Relaxed crystal structures

K2AlH5 (P4/mmm), relaxed in r2SCAN:
{"group": "P4/mmm", "cell": {"a": 5.835, "c": 3.617}, "sites": [["K", "2e", 0, 0.5, 0.5], ["Al", "1a", 0, 0, 0], ["H", "1b", 0, 0, 0.5], ["H", "4j", 0.2099, 0.2099, 0]]}
